Relaxed structures from a DFT study of F on O's site in amorphous Ga-Zn oxide (Ga:Zn = 1:2)

They can include metastable forms and reference structures, such as a clean host or a free molecule. Learned potentials proposed many of the starting structures, and made any amorphous part.

A periodic cell (FGa24O83Zn48, charge +1), relaxed in r2SCAN:
156
Lattice="12.5613 0 0 0 12.5613 0 0 0 12.5613" pbc="T T T"
Zn 10.77 8.992 0.009
O 4.678 2.605 0.111
Zn 0.414 4.004 0.079
Ga 7.042 10.989 0.244
O 5.445 11.89 0.273
Zn 6.406 3.523 0.412
O 2.308 12.041 0.441
O 7.542 1.754 0.546
O 3.105 9.333 0.521
O 6.659 9.217 0.591
O 11.493 10.931 0.825
O 0.749 7.545 0.906
Ga 8.879 6.405 0.984
O 10.442 7.363 1.089
O 9.111 4.555 1.24
Zn 4.87 9.037 1.225
O 8.408 11.631 1.258
Zn 3.247 2.56 1.452
Zn 0.765 11.471 1.565
Zn 3.998 11.877 1.55
Zn 10.771 3.675 1.721
O 12.343 4.933 1.76
Zn 2.311 8.194 1.816
Ga 11.991 6.763 1.935
O 6.309 4.505 2.017
O 4.397 7.318 2.005
Ga 10.093 11.483 1.962
Ga 7.894 0.885 2.149
Zn 5.976 6.364 2.075
F 0.465 0.932 2.204
O 9.804 0.716 2.521
O 7.855 6.758 2.479
O 3.623 0.875 2.701
Ga 8.004 4.358 2.744
O 4.463 10.34 2.69
O 6.536 -0.001 3.051
O 2.159 2.936 3.054
O 7.837 2.545 3.224
Zn 0.517 4.013 3.366
O 1.435 11.449 3.402
Ga 1.895 0.928 3.473
O 10.471 10.534 3.473
O 11.298 3.099 3.567
O 12.093 7.351 3.644
Ga 5.883 10.96 3.72
O 2.21 8.212 3.755
Zn 3.936 7.253 3.889
Ga 10.528 1.477 4.011
Zn 5.032 0.879 4.06
O 9.042 4.973 4.169
O 7.087 9.688 4.192
Zn 2.987 10.325 4.19
Zn 3.124 4.122 4.259
Zn 8.603 6.857 4.304
Zn 12.199 11.218 4.313
O 4.497 5.45 4.356
O 1.451 5.186 4.571
Zn 8.935 10.287 4.624
Ga 1.034 6.972 4.77
O 4.623 11.634 4.927
O 11.38 0.278 5.084
Ga 7.556 2.571 5.056
Zn 10.31 3.971 5.132
Zn 11.32 8.479 5.086
O 4.616 8.554 5.223
O 1.587 1.055 5.256
O 6.893 6.823 5.293
O 6.053 1.637 5.443
O 9.327 2.092 5.419
O 9.382 8.418 5.37
Ga 6.41 8.568 5.474
Ga 5.747 5.444 5.674
O 12.367 9.965 5.745
O 6.939 4.081 6.045
O 8.394 11.543 5.954
O 3.424 3.434 6.127
O 12.141 7.021 6.212
O 2.234 7.174 6.314
O 2.731 10.243 6.325
Zn 9.653 0.255 6.394
Ga 2.514 1.892 6.587
Ga 3.44 8.521 6.635
Zn 12.519 0.728 6.661
Zn 5.175 2.539 6.837
O 11.185 4.164 6.82
Zn 2.873 5.298 6.767
Zn 4.255 11.605 6.809
Ga 1.001 10.343 7.072
Ga 10.983 5.965 7.197
O 9.168 6.344 7.185
Ga 8.817 8.174 7.16
O 7.071 8.856 7.202
O 4.79 5.704 7.286
O 3.85 0.895 7.374
Zn 7.285 11.191 7.454
Zn 7.957 4.893 7.567
O 10.794 1.03 7.715
O 1.104 2.07 7.749
Zn 0.784 7.145 7.901
O 0.717 11.934 7.9
Zn 0.357 3.795 8.09
Zn 10.244 2.832 8.19
O 1.574 5.264 8.208
O 4.204 8.381 8.255
O 5.574 11.473 8.272
O 1.07 9.04 8.414
O 8.496 3.373 8.525
O 5.451 3.081 8.618
Zn 5.978 7.702 8.59
O 9.512 8.81 8.716
O 11.652 6.456 8.832
O 8.679 11.614 8.802
Ga 5.102 4.842 8.918
Zn 1.466 0.651 9.175
Zn 4.66 0.711 9.194
O 6.757 5.798 9.193
Zn 10.497 12.495 9.208
O 11.64 3.357 9.492
Zn 7.108 2.69 9.598
Zn 2.908 8.895 9.587
Zn 12.442 9.612 9.823
Zn 10.283 7.502 9.935
Ga 9.071 10.172 9.98
Zn 5.606 10.424 9.964
Zn 2.174 5.578 10.051
O 6.375 8.632 10.197
O 10.875 10.867 10.186
Zn 7.973 0.195 10.293
O 6.261 1.077 10.289
O 3.044 1.246 10.25
O 3.873 4.731 10.264
Zn 11.376 5.063 10.311
O 3.7 10.501 10.363
O 9.638 5.818 10.634
O 2.132 7.453 10.554
O 9.597 1.211 10.674
Ga 7.881 5.432 10.705
O 0.237 0.667 10.831
Zn 11.454 2.024 10.883
O 7.445 10.994 10.99
Zn 3.529 3.024 11.075
O 11.763 8.205 11.077
O 7.472 3.748 11.304
O 0.502 5.421 11.3
O 0.916 10.363 11.277
O 9.124 8.94 11.442
Zn 12.039 11.626 11.595
Ga 0.7 7.286 11.651
Ga 7.354 8.357 11.682
Ga 2.627 10.546 11.831
Zn 1.856 1.024 11.9
Zn 9.055 2.6 12.07
Zn 5.795 1.069 12.181
O 7.543 6.576 12.2
O 1.966 2.877 12.487
O 11.049 3.05 12.469

A periodic cell (FGa24O83Zn48, charge +1), relaxed in HSE06:
156
Lattice="12.5613 0 0 0 12.5613 0 0 0 12.5613" pbc="T T T"
Zn 10.766 8.978 0.001
O 4.687 2.609 0.118
Zn 0.424 4.009 0.078
Ga 7.041 10.988 0.253
O 5.456 11.9 0.29
Zn 6.409 3.526 0.416
O 2.305 12.042 0.434
O 3.097 9.351 0.545
O 7.545 1.757 0.555
O 6.649 9.22 0.585
O 11.493 10.95 0.828
O 0.756 7.521 0.901
Ga 8.88 6.422 1.003
O 10.453 7.36 1.094
Zn 4.864 9.042 1.235
O 9.117 4.581 1.26
O 8.409 11.633 1.258
Zn 3.249 2.559 1.456
Zn 0.771 11.477 1.566
Zn 3.994 11.878 1.551
Zn 10.777 3.692 1.709
O 12.35 4.934 1.757
Zn 2.33 8.148 1.801
Ga 11.999 6.761 1.937
O 6.333 4.529 2.01
O 4.401 7.314 2.002
Ga 10.092 11.491 1.959
Zn 6 6.386 2.059
F 0.47 0.942 2.216
Ga 7.891 0.879 2.152
O 9.797 0.719 2.52
O 7.859 6.826 2.472
O 3.621 0.875 2.706
Ga 8.009 4.34 2.745
O 4.465 10.346 2.699
O 2.168 2.935 3.058
O 6.546 12.548 3.06
O 7.818 2.541 3.227
Zn 0.523 4.004 3.356
O 1.43 11.455 3.404
Ga 1.899 0.93 3.476
O 10.462 10.551 3.471
O 11.293 3.103 3.56
O 12.098 7.348 3.641
O 2.212 8.188 3.747
Ga 5.883 10.956 3.728
Zn 3.941 7.247 3.891
Ga 10.53 1.483 3.997
Zn 5.045 0.865 4.062
O 9.025 4.975 4.164
O 7.079 9.688 4.209
Zn 2.985 10.332 4.189
Zn 3.112 4.128 4.275
Zn 8.585 6.862 4.298
Zn 12.19 11.219 4.319
O 4.495 5.447 4.369
O 1.441 5.183 4.564
Zn 8.931 10.282 4.631
Ga 1.039 6.964 4.761
O 4.631 11.631 4.934
O 11.381 0.294 5.074
Ga 7.55 2.577 5.059
Zn 10.305 3.97 5.116
Zn 11.325 8.474 5.089
O 4.617 8.545 5.229
O 1.594 1.063 5.253
O 6.884 6.824 5.295
O 6.049 1.654 5.442
O 9.323 2.096 5.399
O 9.386 8.417 5.377
Ga 6.406 8.564 5.481
Ga 5.746 5.443 5.677
O 12.367 9.966 5.748
O 6.94 4.088 6.04
O 8.401 11.543 5.964
O 3.413 3.435 6.137
O 12.138 7.011 6.203
O 2.232 7.17 6.308
O 2.731 10.234 6.324
Zn 9.659 0.267 6.366
Ga 2.508 1.893 6.588
Ga 3.434 8.515 6.629
Zn 12.518 0.726 6.663
Zn 5.161 2.549 6.834
O 11.177 4.173 6.808
Zn 2.882 5.305 6.786
Zn 4.249 11.614 6.813
Ga 1.004 10.34 7.068
Ga 10.978 5.966 7.191
O 9.167 6.344 7.186
Ga 8.814 8.168 7.158
O 7.071 8.839 7.202
O 4.8 5.689 7.295
O 3.846 0.905 7.373
Zn 7.29 11.196 7.46
Zn 7.958 4.887 7.574
O 10.79 1.019 7.711
O 1.101 2.076 7.743
Zn 0.777 7.145 7.882
O 0.739 11.934 7.884
Zn 0.351 3.801 8.08
Zn 10.248 2.829 8.176
O 1.573 5.267 8.212
O 4.194 8.363 8.246
O 5.572 11.472 8.273
O 1.07 9.04 8.407
O 8.495 3.352 8.502
O 5.457 3.079 8.619
Zn 5.974 7.705 8.596
O 9.504 8.804 8.714
O 11.651 6.454 8.819
O 8.67 11.599 8.818
Ga 5.109 4.834 8.927
Zn 1.456 0.663 9.171
Zn 4.664 0.735 9.192
O 6.755 5.788 9.21
Zn 10.472 12.491 9.205
O 11.635 3.358 9.483
Zn 7.113 2.702 9.603
Zn 2.912 8.885 9.585
Zn 12.452 9.606 9.828
Zn 10.287 7.497 9.923
Zn 2.181 5.588 10.05
Ga 9.079 10.161 9.979
Zn 5.6 10.422 9.967
O 3.043 1.255 10.247
O 6.37 8.628 10.203
O 10.876 10.86 10.176
Zn 7.966 0.175 10.307
O 6.271 1.082 10.293
O 3.873 4.727 10.261
Zn 11.376 5.064 10.299
O 3.697 10.481 10.38
O 9.633 5.814 10.606
O 2.133 7.453 10.57
O 9.596 1.198 10.672
Ga 7.883 5.438 10.717
O 0.229 0.671 10.827
Zn 11.448 2.03 10.876
O 7.444 10.981 11.004
Zn 3.53 3.028 11.093
O 11.766 8.195 11.074
O 7.484 3.754 11.309
O 0.5 5.417 11.294
O 0.914 10.365 11.281
O 9.121 8.943 11.443
Ga 0.696 7.273 11.649
Zn 12.031 11.623 11.585
Ga 7.353 8.366 11.683
Ga 2.619 10.539 11.838
Zn 1.852 1.023 11.886
Zn 9.055 2.581 12.065
Zn 5.8 1.072 12.184
O 7.562 6.588 12.202
O 1.97 2.871 12.494
O 11.045 3.048 12.466

A periodic cell (FGa24O83Zn48, charge -1), relaxed in r2SCAN:
156
Lattice="12.5613 0 0 0 12.5613 0 0 0 12.5613" pbc="T T T"
O 4.696 2.48 0.035
Zn 0.534 3.953 0.239
O 5.615 11.826 0.232
O 11.326 2.776 0.267
Ga 7.244 11.003 0.27
O 2.647 12.202 0.278
Zn 6.324 3.434 0.438
O 3.184 9.249 0.442
O 6.774 9.222 0.535
O 7.548 1.71 0.597
O 10.888 10.338 0.767
Zn 11.625 0.919 0.922
Ga 8.776 6.256 0.961
O 0.779 7.452 0.965
O 10.385 7.093 1.089
O 9.072 4.363 1.165
Zn 4.96 9.064 1.175
Zn 3.216 2.494 1.354
Zn 4.122 11.967 1.485
O 8.255 11.549 1.703
Zn 2.279 8.322 1.808
Zn 10.779 3.739 1.919
O 12.359 4.9 1.886
Ga 11.987 6.721 1.977
O 4.485 7.387 2.039
Ga 10.049 11.284 2.032
O 6.267 4.318 2.097
Ga 7.889 0.851 2.21
Zn 5.81 6.135 2.269
F 0.521 1.277 2.353
O 9.957 0.684 2.496
O 7.798 6.485 2.512
O 4.501 10.379 2.633
O 3.554 0.932 2.718
O 2.359 3.462 2.735
Ga 7.999 4.304 2.778
O 6.408 0.136 3.097
O 7.952 2.487 3.294
Ga 1.874 0.583 3.439
Zn 0.633 3.935 3.481
O 10.477 10.497 3.631
O 1.461 11.377 3.596
O 11.346 3.045 3.702
O 12.095 7.37 3.662
Ga 5.864 11.042 3.703
O 2.204 8.262 3.767
Zn 3.965 7.427 3.89
Zn 4.933 0.967 4.099
Ga 10.51 1.408 4.113
Zn 3.287 4.325 4.078
O 9.137 4.923 4.146
O 7.059 9.77 4.224
Zn 2.999 10.321 4.181
O 4.67 5.619 4.258
Zn 8.615 6.785 4.33
Zn 12.229 11.184 4.32
O 1.522 5.23 4.745
Zn 8.904 10.365 4.711
Ga 1.022 7.024 4.819
O 4.536 11.661 4.889
O 1.515 1.366 5.041
Zn 11.275 8.538 5.041
Ga 7.581 2.499 5.123
O 11.387 0.217 5.157
Zn 10.309 3.883 5.226
O 9.336 8.412 5.332
O 4.631 8.614 5.313
O 6.933 6.871 5.355
O 6.037 1.629 5.488
O 9.331 2.024 5.525
Ga 6.438 8.62 5.496
Ga 5.763 5.496 5.711
O 12.34 9.949 5.805
O 3.541 3.536 5.971
O 6.954 4.107 6.002
O 8.328 11.62 6.005
O 12.133 7.093 6.224
Ga 2.527 2.053 6.367
O 2.222 7.274 6.388
O 2.709 10.268 6.432
Zn 12.513 0.885 6.572
Zn 2.734 5.3 6.652
Ga 3.457 8.577 6.729
Zn 9.628 0.143 6.762
Zn 5.167 2.597 6.834
O 11.208 4.22 6.837
Zn 4.137 11.691 6.755
Ga 8.853 8.224 7.145
Ga 0.957 10.334 7.119
Ga 10.992 5.995 7.177
O 9.169 6.377 7.192
O 7.085 8.891 7.237
O 3.729 0.975 7.293
O 4.728 5.748 7.263
Zn 8.057 4.856 7.508
Zn 7.251 11.176 7.544
O 1.133 2.192 7.564
O 0.717 12.008 7.839
O 10.889 0.97 7.881
Zn 0.761 7.167 7.941
Zn 0.212 3.804 8.052
O 1.531 5.24 8.18
O 5.459 11.509 8.211
O 8.422 3.292 8.427
O 4.245 8.498 8.363
O 1.001 9.071 8.503
O 5.428 3.104 8.617
Zn 6.025 7.684 8.597
O 9.69 8.913 8.583
Zn 10.102 2.547 8.736
O 11.649 6.447 8.831
O 8.682 11.643 8.755
Zn 1.759 0.859 8.928
Ga 5.047 4.867 8.888
Zn 4.792 0.702 9.139
Zn 11.695 12.295 9.142
O 6.705 5.835 9.172
Zn 7.084 2.7 9.619
O 11.67 3.356 9.598
Zn 2.741 8.836 9.649
Zn 5.166 10.197 9.629
Zn 10.226 7.488 9.853
Ga 9.265 10.284 9.944
Zn 2.091 5.462 10.039
O 3.217 1.271 10.134
Zn 12.477 9.558 10.062
O 6.431 0.991 10.214
O 6.344 8.777 10.154
O 11.028 10.887 10.238
Zn 8.306 0.287 10.276
O 3.851 4.738 10.255
Zn 11.396 5.094 10.316
O 3.423 10.499 10.308
O 0.362 0.747 10.388
O 9.585 5.731 10.515
O 2.067 7.341 10.552
O 9.569 1.716 10.674
Ga 7.821 5.43 10.673
Zn 11.548 1.959 10.993
Zn 3.554 2.993 11.038
O 11.741 8.035 11.102
O 9.11 8.72 11.143
O 7.332 3.788 11.314
O 8.176 11.201 11.29
O 0.489 5.325 11.384
O 0.816 10.365 11.548
Ga 7.356 8.372 11.592
Zn 1.817 0.897 11.703
Ga 0.686 7.187 11.722
Ga 2.566 10.598 11.947
Zn 5.857 0.982 12.066
Zn 8.958 2.749 12.203
O 7.511 6.574 12.158
Zn 11.951 11.512 12.157
O 1.971 2.769 12.349
Zn 10.556 8.706 12.522

A periodic cell (FGa24O83Zn48, charge -1), relaxed in HSE06:
156
Lattice="12.5613 0 0 0 12.5613 0 0 0 12.5613" pbc="T T T"
O 4.7 2.483 0.041
Zn 0.538 3.96 0.229
O 11.34 2.784 0.26
Ga 7.242 11.001 0.28
O 5.625 11.836 0.251
O 2.647 12.192 0.266
Zn 6.322 3.436 0.443
O 6.767 9.224 0.533
O 3.187 9.256 0.452
O 7.548 1.714 0.606
O 10.883 10.325 0.779
Zn 11.642 0.925 0.926
Ga 8.774 6.264 0.969
O 0.775 7.445 0.959
O 10.383 7.094 1.099
O 9.072 4.377 1.169
Zn 4.956 9.058 1.186
Zn 3.213 2.493 1.359
Zn 4.113 11.959 1.483
O 8.26 11.55 1.701
Zn 2.287 8.292 1.798
Zn 10.786 3.753 1.898
O 12.36 4.915 1.88
Ga 11.986 6.732 1.979
O 4.474 7.379 2.041
Ga 10.046 11.281 2.031
O 6.281 4.336 2.091
Ga 7.891 0.847 2.212
Zn 5.822 6.15 2.273
F 0.532 1.272 2.378
O 9.948 0.682 2.497
O 7.797 6.511 2.508
O 4.504 10.379 2.64
O 3.552 0.928 2.723
O 2.369 3.473 2.736
Ga 8.002 4.299 2.771
O 6.427 0.121 3.109
O 7.942 2.489 3.289
Ga 1.883 0.576 3.454
Zn 0.641 3.96 3.462
O 10.47 10.511 3.633
O 1.462 11.378 3.607
O 11.345 3.051 3.684
O 12.101 7.373 3.662
Ga 5.864 11.035 3.708
O 2.206 8.253 3.766
Zn 3.964 7.421 3.898
Zn 4.948 0.95 4.096
Ga 10.517 1.42 4.093
Zn 3.28 4.328 4.094
O 9.124 4.925 4.136
O 7.05 9.764 4.236
Zn 2.997 10.317 4.178
O 4.672 5.616 4.265
Zn 8.6 6.787 4.327
Zn 12.224 11.188 4.327
O 1.522 5.24 4.741
Zn 8.896 10.355 4.713
Ga 1.026 7.028 4.816
O 4.543 11.655 4.892
Zn 11.279 8.543 5.043
O 1.533 1.345 5.058
Ga 7.579 2.51 5.113
O 11.384 0.237 5.15
Zn 10.315 3.886 5.2
O 9.34 8.409 5.339
O 4.631 8.608 5.321
O 6.924 6.873 5.355
O 6.037 1.65 5.478
O 9.33 2.032 5.498
Ga 6.433 8.617 5.505
Ga 5.763 5.496 5.713
O 12.341 9.957 5.813
O 3.528 3.537 5.978
O 6.96 4.115 5.994
O 8.337 11.617 6.009
O 12.135 7.097 6.217
Ga 2.526 2.053 6.378
O 2.224 7.277 6.385
O 2.711 10.266 6.442
Zn 12.521 0.875 6.579
Zn 9.652 0.169 6.693
Zn 2.735 5.308 6.664
Ga 3.455 8.578 6.73
Zn 5.157 2.602 6.828
O 11.218 4.243 6.804
Zn 4.138 11.697 6.756
Ga 8.85 8.217 7.144
Ga 0.962 10.332 7.122
Ga 10.991 6.004 7.167
O 9.17 6.374 7.187
O 7.086 8.876 7.237
O 3.741 0.986 7.287
O 4.734 5.733 7.265
Zn 8.065 4.845 7.504
O 1.133 2.196 7.565
Zn 7.264 11.19 7.551
O 0.718 12.002 7.841
O 10.885 0.959 7.875
Zn 0.753 7.17 7.928
Zn 0.199 3.809 8.036
O 1.524 5.245 8.182
O 5.462 11.51 8.21
O 8.424 3.283 8.422
O 4.24 8.487 8.359
O 1.004 9.069 8.501
O 5.439 3.108 8.61
Zn 6.026 7.689 8.609
O 9.675 8.9 8.585
Zn 10.093 2.522 8.746
O 11.642 6.448 8.818
O 8.674 11.623 8.777
Zn 1.741 0.873 8.938
Ga 5.053 4.862 8.892
Zn 4.794 0.711 9.137
Zn 11.692 12.291 9.142
O 6.695 5.836 9.191
Zn 7.084 2.709 9.623
O 11.657 3.361 9.584
Zn 2.742 8.828 9.646
Zn 5.162 10.198 9.625
Zn 10.219 7.484 9.852
Ga 9.266 10.275 9.95
Zn 2.097 5.476 10.035
O 3.215 1.276 10.128
Zn 12.474 9.546 10.066
O 6.434 0.998 10.218
O 3.847 4.729 10.245
O 6.337 8.778 10.165
O 11.028 10.873 10.227
Zn 8.297 0.266 10.286
Zn 11.393 5.1 10.301
O 3.426 10.483 10.319
O 0.354 0.75 10.388
O 9.575 5.728 10.503
O 2.067 7.343 10.567
O 9.565 1.704 10.673
Ga 7.817 5.438 10.681
Zn 11.546 1.971 10.987
Zn 3.555 2.992 11.05
O 11.738 8.022 11.101
O 9.104 8.718 11.145
O 7.337 3.796 11.318
O 8.176 11.187 11.306
O 0.485 5.326 11.377
O 0.819 10.348 11.546
Ga 7.354 8.38 11.595
Zn 1.819 0.898 11.701
Ga 0.68 7.18 11.72
Ga 2.563 10.587 11.947
Zn 5.862 0.984 12.071
Zn 8.943 2.738 12.192
O 7.521 6.583 12.16
Zn 11.952 11.49 12.164
O 1.975 2.768 12.354
Zn 10.552 8.701 12.52

A periodic cell (Ga24O84Zn48), relaxed in r2SCAN:
156
Lattice="12.5613 0 0 0 12.5613 0 0 0 12.5613" pbc="T T T"
Zn 10.607 8.809 0.038
O 4.629 2.449 0.085
O 11.485 2.906 0.223
Zn 0.595 4.136 0.229
O 5.56 11.784 0.265
O 2.581 12.111 0.323
Ga 7.172 10.932 0.362
Zn 6.236 3.452 0.533
O 3.163 9.223 0.509
O 6.729 9.148 0.593
Zn 0.19 1.493 0.71
O 7.441 1.695 0.735
O 10.927 10.585 0.658
Ga 8.832 6.215 0.867
O 0.711 7.573 0.965
O 10.371 7.181 1.129
O 9.082 4.31 1.17
Zn 4.93 8.995 1.242
Zn 3.219 2.425 1.456
Zn 4.075 11.873 1.523
Zn 10.828 3.785 1.838
O 8.194 11.489 1.778
O 12.386 5.003 1.894
Zn 2.175 8.415 1.883
Ga 11.963 6.805 2.01
Ga 10.013 11.334 2.015
O 4.539 7.302 2.055
O 6.284 4.296 2.208
Zn 5.947 6.162 2.239
Ga 7.917 0.845 2.324
O 9.938 0.647 2.405
O 0.297 0.905 2.477
O 7.901 6.431 2.481
O 3.497 0.836 2.75
O 4.53 10.335 2.686
O 2.311 3.398 2.793
Ga 8.047 4.28 2.82
O 6.414 0.142 3.183
O 8.011 2.466 3.417
Ga 1.816 0.425 3.456
Ga 11.322 1.248 3.474
Zn 0.619 4.049 3.487
O 11.392 3.089 3.646
O 10.49 10.472 3.565
O 12.116 7.413 3.709
Ga 5.905 11.027 3.729
O 1.485 11.199 3.682
O 2.217 8.216 3.799
Zn 3.975 7.379 3.872
Zn 4.875 0.914 4.135
Zn 3.267 4.273 4.109
O 9.141 4.884 4.214
O 7.08 9.741 4.249
Zn 8.632 6.745 4.347
Zn 3.076 10.257 4.273
Zn 12.22 11.057 4.322
O 4.58 5.59 4.356
Zn 8.94 10.297 4.693
O 1.517 5.216 4.787
Ga 1.039 7.008 4.843
O 4.575 11.605 4.943
O 11.375 0.298 5.038
O 1.535 1.178 5.104
Ga 7.471 2.526 5.187
Zn 10.249 3.646 5.193
Zn 11.274 8.457 5.165
O 6.91 6.86 5.32
O 4.615 8.578 5.33
O 9.34 8.377 5.38
O 5.909 1.662 5.524
Ga 6.429 8.613 5.518
Ga 5.698 5.565 5.769
O 12.246 9.952 5.905
O 3.478 3.486 6.021
O 8.432 11.596 5.988
O 9.051 2.305 6.053
O 6.798 4.117 6.121
Zn 9.657 0.442 6.162
O 12.102 6.979 6.263
Ga 2.519 1.976 6.379
O 2.197 7.254 6.42
O 2.721 10.239 6.491
Zn 12.507 0.793 6.595
Zn 2.712 5.282 6.682
Zn 5.172 2.797 6.829
Ga 3.457 8.532 6.763
Zn 4.218 11.618 6.807
O 11.158 4.084 6.879
Ga 0.961 10.317 7.138
Ga 10.94 5.879 7.199
O 9.135 6.311 7.188
Ga 8.829 8.156 7.189
O 4.674 5.697 7.348
O 7.081 8.849 7.253
O 3.61 0.834 7.41
Zn 7.941 4.844 7.537
Zn 7.368 11.266 7.522
O 1.127 2.111 7.592
O 10.793 1.004 7.715
O 0.65 11.954 7.919
Zn 0.699 7.104 7.956
Zn 0.269 3.737 8.099
Zn 10.111 2.775 8.246
O 1.506 5.22 8.212
O 5.578 11.541 8.227
O 4.269 8.497 8.386
O 1.011 9.001 8.473
Zn 1.938 0.599 8.707
O 5.472 3.043 8.674
Zn 6.041 7.69 8.658
O 9.586 8.784 8.706
Zn 10.754 12.11 8.828
O 8.538 3.69 8.893
O 11.567 6.351 8.868
O 8.735 11.577 8.88
Ga 5.064 4.825 8.971
Zn 4.845 0.811 9.098
O 6.688 5.832 9.227
O 11.618 3.262 9.556
Zn 2.753 8.874 9.633
Zn 7.165 2.653 9.714
Zn 5.247 10.24 9.654
Zn 12.423 9.515 9.931
Zn 2.114 5.531 10.041
Zn 10.213 7.395 9.984
O 3.114 1.288 10.084
Ga 9.138 10.123 10.07
O 6.434 8.818 10.173
O 10.954 10.814 10.158
O 6.389 0.988 10.291
O 3.812 4.679 10.289
O 3.49 10.522 10.319
Zn 8.212 0.202 10.411
Zn 11.385 4.986 10.358
Ga 7.897 5.293 10.644
O 2.109 7.388 10.585
O 9.414 1.617 10.878
Zn 11.3 1.972 10.943
O 9.659 5.699 10.886
Zn 3.51 2.985 11.119
O 11.719 8.087 11.114
O 9.095 8.652 11.305
O 7.232 3.76 11.412
O 0.514 5.402 11.357
O 0.886 10.231 11.406
O 8.097 11.11 11.369
O 0.035 0.619 11.512
Zn 2.019 0.774 11.57
Ga 0.692 7.281 11.717
Ga 7.311 8.276 11.665
Ga 2.591 10.52 11.943
Zn 11.982 11.399 11.868
Zn 5.867 0.963 12.179
O 7.462 6.48 12.154
Zn 8.817 2.728 12.318
O 1.879 2.662 12.5
